Relaxed surfaces of Sm2PbZrO7 (Imma)

Miller indices refer to the conventional cell with roughly a = 7.6 Å, b = 7.5 Å, c = 10.7 Å. A slab's termination, or an adsorbate's site, needn't be the most stable one. Unless it was free, the lattice is the bulk crystal's, which may come from another functional.

A (011) slab (56 O, 8 Pb, 16 Sm and 8 Zr atoms), relaxed in r2SCAN with the first 38 atoms held:
88
Lattice="7.6121 0 0 0 13.094 0 0 0 27.7813" pbc="T T F"
Zr 1.903 1.058 11.814
Zr 5.709 1.058 11.814
Pb 0 4.331 11.814
Sm 3.806 4.331 11.814
Zr 1.903 7.605 11.814
Zr 5.709 7.605 11.814
Sm 0 10.878 11.814
Pb 3.806 10.878 11.814
O 0 0.354 12.309
O 3.806 6.901 12.309
O 1.664 3.07 12.357
O 5.948 3.07 12.357
O 2.142 9.617 12.357
O 5.47 9.617 12.357
O 2.142 0.888 13.891
O 5.47 0.888 13.891
O 1.664 7.435 13.891
O 5.948 7.435 13.891
O 0 4.556 13.957
O 3.806 11.103 13.957
O 3.806 4.326 14.119
O 0 10.873 14.119
Sm 1.903 3.223 14.894
Sm 5.709 3.223 14.894
Pb 0 6.497 14.894
Sm 3.806 6.497 14.894
Sm 1.903 9.77 14.894
Sm 5.709 9.77 14.894
Sm 0 13.044 14.894
Pb 3.806 13.044 14.894
O 0 2.121 15.669
O 3.806 8.668 15.669
O 3.806 1.891 15.831
O 0 8.438 15.831
O 1.664 5.558 15.897
O 5.948 5.558 15.897
O 2.142 12.105 15.897
O 5.47 12.105 15.897
O 7.58 0.12 7.786
O 5.741 3.194 7.804
O 3.838 6.667 7.786
O 5.677 9.741 7.804
O 7.579 6.537 8.118
O 3.839 13.084 8.118
Pb 7.444 2.094 8.53
Pb 3.974 8.641 8.53
Sm 5.728 5.368 8.728
Sm 5.69 11.915 8.728
Sm 1.927 5.72 8.884
Sm 1.879 12.267 8.884
Sm 4.001 2.066 8.959
Sm 7.418 8.612 8.959
O 0.201 3.981 9.503
O 3.686 4.302 9.504
O 3.605 10.528 9.503
O 0.12 10.849 9.504
O 1.665 1.38 9.647
O 2.141 7.927 9.647
O 5.984 1.233 9.782
O 5.434 7.78 9.782
O 5.982 5.559 11.137
O 5.436 12.106 11.137
O 1.626 5.648 11.204
O 2.18 12.195 11.204
O 3.814 1.743 11.296
O 7.604 8.29 11.296
O 3.806 6.376 17.218
O 0 12.923 17.218
O 1.994 3.307 17.26
O 5.618 3.307 17.258
O 1.812 9.854 17.26
O 5.8 9.854 17.258
Sm 0 2.106 17.872
Zr 2.008 5.356 17.938
Zr 5.604 5.356 17.937
Sm 3.806 8.653 17.872
Zr 1.798 11.903 17.938
Zr 5.814 11.903 17.937
Pb 3.806 2.219 18.03
Pb 0 8.766 18.03
O 0 4.837 18.37
O 3.806 11.384 18.37
O 2.156 0.833 18.489
O 5.456 0.834 18.489
O 1.65 7.38 18.489
O 5.962 7.381 18.489
O 3.806 4.415 18.849
O 0 10.962 18.849

A (100) slab (42 O, 6 Pb, 12 Sm and 6 Zr atoms), relaxed in r2SCAN:
66
Lattice="7.5308 0 0 0 10.7116 0 0 0 27.3557" pbc="T T F"
O 0.139 9.432 7.876
O 3.627 9.432 7.876
Sm 5.648 8.096 8.14
Zr 1.883 8.367 8.087
O 0.36 6.808 8.247
O 3.406 6.808 8.247
O 5.648 6.273 9.7
O 1.883 4.335 9.79
Pb 0.102 5.473 9.848
Pb 3.663 5.473 9.848
O 5.648 1.477 9.87
O 1.883 8.889 9.94
O 1.883 1.145 10.022
O 5.648 9.215 9.973
Sm 3.782 10.689 9.95
Sm 7.514 10.689 9.95
O 4.065 4.006 11.364
O 7.231 4.006 11.364
Zr 5.648 2.603 11.57
O 0.255 6.716 11.564
O 3.511 6.716 11.564
Sm 1.883 2.639 11.671
Zr 1.883 8.031 11.851
Sm 5.648 8.008 11.866
O 0.284 9.381 12.035
O 3.481 9.381 12.035
O 4.041 1.408 12.06
O 7.256 1.408 12.06
Pb 0.002 0.041 13.678
Pb 3.764 0.041 13.678
O 1.883 1.037 13.678
O 5.648 3.575 13.678
O 1.883 3.996 13.678
Sm 3.843 5.174 13.678
Sm 7.453 5.174 13.678
O 5.648 6.6 13.678
O 1.883 7.191 13.678
O 5.648 9.643 13.678
O 4.041 1.408 15.296
O 7.256 1.408 15.296
O 0.284 9.381 15.321
O 3.481 9.381 15.321
Zr 1.883 8.031 15.505
Sm 5.648 8.008 15.49
Sm 1.883 2.639 15.685
Zr 5.648 2.603 15.786
O 0.255 6.716 15.791
O 3.511 6.716 15.791
O 4.065 4.006 15.992
O 7.231 4.006 15.992
O 1.883 1.145 17.334
O 1.883 8.889 17.416
O 5.648 9.215 17.383
Sm 3.782 10.689 17.405
Sm 7.514 10.689 17.405
O 5.648 1.477 17.486
Pb 0.102 5.473 17.508
Pb 3.663 5.473 17.508
O 1.883 4.335 17.566
O 5.648 6.273 17.656
O 0.36 6.808 19.108
O 3.406 6.808 19.108
Sm 5.648 8.096 19.215
Zr 1.883 8.367 19.268
O 0.139 9.432 19.479
O 3.627 9.432 19.479

A (011) slab (28 O, 4 Pb, 8 Sm and 4 Zr atoms), relaxed in r2SCAN with the first 19 atoms held:
44
Lattice="7.5729 0 0 -3.7472 6.5808 0 0 0 26.2477" pbc="T T F"
O 1.901 1.372 11.27
O 0.39 4.176 11.318
O 3.574 4.25 11.27
Zr 0.042 2.177 11.814
Pb 3.828 2.177 11.814
Sm -1.832 5.467 11.814
Zr 1.955 5.467 11.814
O 7.267 0.178 12.309
O 4.083 0.104 12.357
O 5.756 2.982 12.357
O 0.308 2.298 13.891
O 1.981 5.176 13.891
O 3.634 2.29 13.957
O -1.827 5.465 14.119
Sm -1.83 3.265 14.894
Pb 1.956 3.265 14.894
Sm -3.704 6.556 14.894
Sm 0.083 6.556 14.894
O 5.739 1.066 15.669
O 7.505 0.039 7.848
O 3.886 0.032 7.86
O 5.721 3.188 7.86
O 1.926 3.283 8.194
Pb 5.712 1.082 8.487
Sm 1.903 1.102 8.794
Sm 0.064 4.365 8.832
Sm 3.81 4.382 8.794
O -1.839 5.472 9.618
O 4.098 2.02 9.697
O -0.298 2.005 9.792
O 1.936 5.847 9.792
O 0.318 4.218 15.87
O 1.796 1.243 15.99
O 3.635 4.405 15.99
O -1.886 3.39 17.316
O -0.054 6.542 17.316
Sm 5.575 1.161 17.943
Zr 2.005 1.026 18.003
Zr 3.926 4.331 18.003
Pb 0.073 4.36 18.049
O 0.243 1.914 18.395
O 2.283 5.423 18.395
O 3.46 2.391 18.619
O -2.397 5.796 18.618

A (101) slab (56 O, 8 Pb, 16 Sm and 8 Zr atoms), relaxed in r2SCAN with the first 38 atoms held:
88
Lattice="7.5729 0 0 0.0839 13.0679 0 0 0 27.8698" pbc="T T F"
Pb 0 0 11.885
Sm 3.786 0 11.885
Zr 1.914 3.267 11.885
Pb 5.701 3.267 11.885
Sm 0.042 6.534 11.885
Pb 3.828 6.534 11.885
Pb 1.956 9.801 11.885
Zr 5.743 9.801 11.885
O 3.774 2.486 12.463
O 2.181 5.266 12.463
O 5.506 5.326 12.493
O 7.602 9.02 12.463
O 6.009 11.8 12.463
O 1.762 11.86 12.493
O 1.567 3.068 13.935
O 5.395 9.602 13.935
O 7.548 0.309 14.021
O 5.955 3.089 14.021
O 3.803 6.843 14.021
O 2.21 9.623 14.021
O 7.612 6.532 14.217
O 3.867 13.066 14.217
Sm 3.788 2.171 14.987
Zr 7.574 2.171 14.987
Sm 1.916 5.438 14.987
Sm 5.702 5.438 14.987
Zr 3.83 8.705 14.987
Sm 7.616 8.705 14.987
Sm 1.958 11.972 14.987
Sm 5.744 11.972 14.987
O 3.792 4.343 15.758
O 7.621 10.877 15.758
O 1.621 1.253 15.954
O 6.009 1.274 16.04
O 0.028 4.032 15.954
O 2.265 7.808 16.04
O 5.449 7.787 15.954
O 3.856 10.566 15.954
O 3.823 2.377 7.912
O 2.086 5.349 7.928
O 5.569 5.346 7.864
O 7.59 8.861 7.933
O 5.885 11.817 7.919
O 0.024 2.181 8.244
O 3.846 8.691 8.236
Zr 3.837 4.371 8.536
Zr 7.422 10.726 8.691
Sm 5.694 1.087 8.802
Sm 7.518 4.379 8.808
Sm 5.68 7.467 8.784
Sm 1.932 7.564 8.779
Sm 1.994 1.423 8.997
Sm 4.028 10.774 9.003
O 3.782 13.018 9.634
O 7.596 6.521 9.687
O 1.691 10.193 9.695
O 0.206 12.633 9.725
O 5.382 3.465 9.804
O 3.856 6.137 9.804
O 2.35 3.478 9.909
O 6.048 9.998 9.889
O 5.899 1.179 11.279
O 0.057 4.014 11.348
O 2.159 7.785 11.262
O 1.642 1.278 11.399
O 5.452 7.826 11.36
O 3.895 10.573 11.393
O 1.854 5.516 17.37
O 5.763 5.471 17.407
O 0.076 8.594 17.383
O 3.807 1.864 17.716
O 2.207 12.106 17.693
O 5.436 12.158 17.75
Zr 5.735 1.16 17.978
Sm 3.777 4.412 18
Zr 1.828 7.526 18.014
Sm 0.074 10.824 18.03
Pb 1.79 1.167 18.078
Pb 7.594 4.504 18.098
Pb 5.807 7.535 18.093
Pb 3.844 10.715 18.075
O 7.493 0.303 18.643
O 6.064 3.049 18.632
O 3.762 6.905 18.62
O 1.651 3.204 18.748
O 2.157 9.544 18.653
O 5.564 9.609 18.744
O 0.102 6.555 19.014

A (301) slab (70 O, 10 Pb, 20 Sm and 10 Zr atoms), relaxed in r2SCAN with the first 43 atoms held:
110
Lattice="7.5308 0 0 3.7654 16.5121 0 0 0 27.6929" pbc="T T F"
Sm 1.883 2.167 11.74
Zr 5.648 2.167 11.74
Pb 3.765 10.423 11.74
Pb 7.531 10.423 11.74
O 9.414 11.444 11.982
O 4.046 3.409 12.28
O 7.25 3.409 12.28
O 5.648 13.867 12.556
O 9.414 14.341 12.668
O 3.484 6.026 12.9
O 7.812 6.026 12.9
Zr 1.883 7.379 12.975
Sm 5.648 7.379 12.975
O 3.484 8.731 13.05
O 7.812 8.731 13.05
Sm 3.765 15.635 12.975
Sm 7.531 15.635 12.975
O 1.883 0.417 13.281
O 5.648 0.891 13.393
O 4.046 11.348 13.669
O 7.25 11.348 13.669
O 1.883 3.314 13.967
Pb 3.765 4.334 14.209
Pb 7.531 4.334 14.209
Zr 5.648 12.59 14.209
Sm 9.414 12.59 14.209
O 5.648 5.355 14.451
O 4.046 13.833 14.749
O 7.25 13.833 14.749
O 1.883 7.778 15.025
O 5.648 8.252 15.137
Sm 1.883 1.29 15.444
Zr 5.648 1.29 15.444
Sm 3.765 9.546 15.444
Sm 7.531 9.546 15.444
O 7.812 16.45 15.369
O 11.015 16.45 15.369
O 4.046 2.642 15.519
O 7.25 2.642 15.519
O 9.414 10.84 15.75
O 5.648 11.314 15.863
O 3.484 5.259 16.139
O 7.812 5.259 16.139
O 5.648 10.043 7.844
O 4.136 1.65 7.929
O 7.161 1.65 7.929
Sm 1.883 3.015 8.144
Zr 5.648 3.216 8.141
O 3.905 4.243 8.096
O 7.391 4.243 8.096
Sm 3.935 11.418 8.404
Sm 7.361 11.418 8.404
O 9.414 12.322 8.423
O 5.648 12.953 8.487
O 3.601 7.09 8.808
O 7.695 7.09 8.808
O 9.414 15.457 8.945
Pb 3.871 0.074 9.241
Pb 7.425 0.074 9.241
Sm 5.648 8.232 9.221
O 1.883 0.919 9.327
Zr 1.883 8.001 9.319
O 3.323 9.606 9.735
O 7.973 9.606 9.735
O 5.648 3.513 10.076
O 1.883 3.84 10.162
Sm 3.78 5.254 10.362
Sm 7.517 5.254 10.362
O 4.069 12.205 10.548
O 7.227 12.205 10.548
Sm 9.414 13.481 10.452
Zr 5.648 13.584 10.474
O 4.027 14.885 10.48
O 7.269 14.885 10.48
O 5.648 6.477 10.826
O 1.883 6.855 10.894
O 4.037 0.959 11.155
O 7.259 0.959 11.155
O 5.648 9.424 11.35
O 9.414 13.699 16.437
Sm 5.648 6.405 16.737
Pb 3.746 14.784 16.786
Pb 7.55 14.784 16.786
Zr 1.883 6.363 16.877
O 5.648 15.793 16.965
O 3.535 7.672 17.345
O 7.761 7.672 17.345
O 5.648 1.814 17.455
O 1.883 2.114 17.509
O 3.808 10.407 17.64
O 7.489 10.407 17.64
Sm 9.414 11.787 17.766
Sm 3.758 3.481 17.895
Sm 7.538 3.481 17.895
Zr 5.648 11.664 17.884
O 4.118 12.983 17.929
O 7.179 12.983 17.929
O 5.648 4.668 18.083
O 1.883 4.97 18.312
O 7.926 15.905 18.539
O 10.901 15.905 18.539
Sm 1.883 0.555 18.998
Zr 5.648 0.801 19.113
Pb 3.923 8.867 19.073
Pb 7.373 8.867 19.073
O 5.648 7.579 19.178
O 3.892 1.809 19.585
O 7.405 1.809 19.585
O 9.414 9.469 19.612
O 5.648 10.3 19.555
